Relaxed point defects in PtSnSb (P2/m)

Each is one defect in a periodic cell, named by the atoms that it adds and removes. Nearby atoms may have rearranged, and its site needn't be the most stable one. Unless it was free, the lattice is the bulk crystal's, which may come from another functional.

One Sb vacancy (Pt16Sb15Sn16), relaxed in PBEsol:
47
Lattice="5.2032 -7.8109 6.6369 -10.4065 0 -13.2738 0.3736 0 -13.2771" pbc="T T T"
Sb -6.391 -1.956 -20.826
Sb -8.659 -1.974 -19.024
Sn -5.966 -3.982 -17.566
Sn -6.038 -0.024 -17.519
Pt -7.589 -2.028 -16.618
Pt -2.155 -5.858 -16.452
Sn -3.796 -7.799 -15.672
Sn -3.796 -3.917 -15.672
Sn -9.152 -0.048 -15.656
Sb -6.553 -1.972 -14.194
Sb -1.188 -1.95 -14.189
Sb -1.169 -5.858 -14.051
Pt -4.999 -7.81 -13.278
Pt -4.999 -3.907 -13.278
Sb -8.836 -1.869 -12.402
Sb -3.456 -1.931 -12.387
Sb -3.479 -5.858 -12.316
Sn -6.179 -3.907 -10.878
Sn -0.835 -3.881 -10.882
Pt -7.794 -1.959 -9.975
Pt -2.386 -1.878 -9.981
Pt -2.386 -5.858 -9.904
Sn 1.377 -7.799 -9.043
Sn -3.949 -3.857 -9.019
Sn 1.377 -3.917 -9.043
Sb -1.35 -1.933 -7.557
Sb 4.037 -5.858 -7.549
Sb -1.499 -5.858 -7.394
Pt 0.179 -7.808 -6.663
Pt -5.233 -3.915 -6.696
Pt 0.179 -3.908 -6.663
Pt -5.186 -0.039 -6.63
Sb 1.739 -5.858 -5.781
Sb -3.633 -2.037 -5.765
Sn -1.06 -7.76 -4.298
Sn 4.44 -7.734 -4.292
Sn -1.06 -3.956 -4.298
Pt 2.769 -5.858 -3.336
Pt -2.59 -1.946 -3.338
Sn 1.162 -7.794 -2.41
Sn 1.162 -3.922 -2.41
Sb 3.839 -5.858 -0.907
Pt 0.018 -3.867 0.007
Sb 1.564 -5.858 0.876
Sn 4.228 -7.81 2.396
Pt 2.609 -5.858 3.301
Pt 5.174 -7.801 6.578
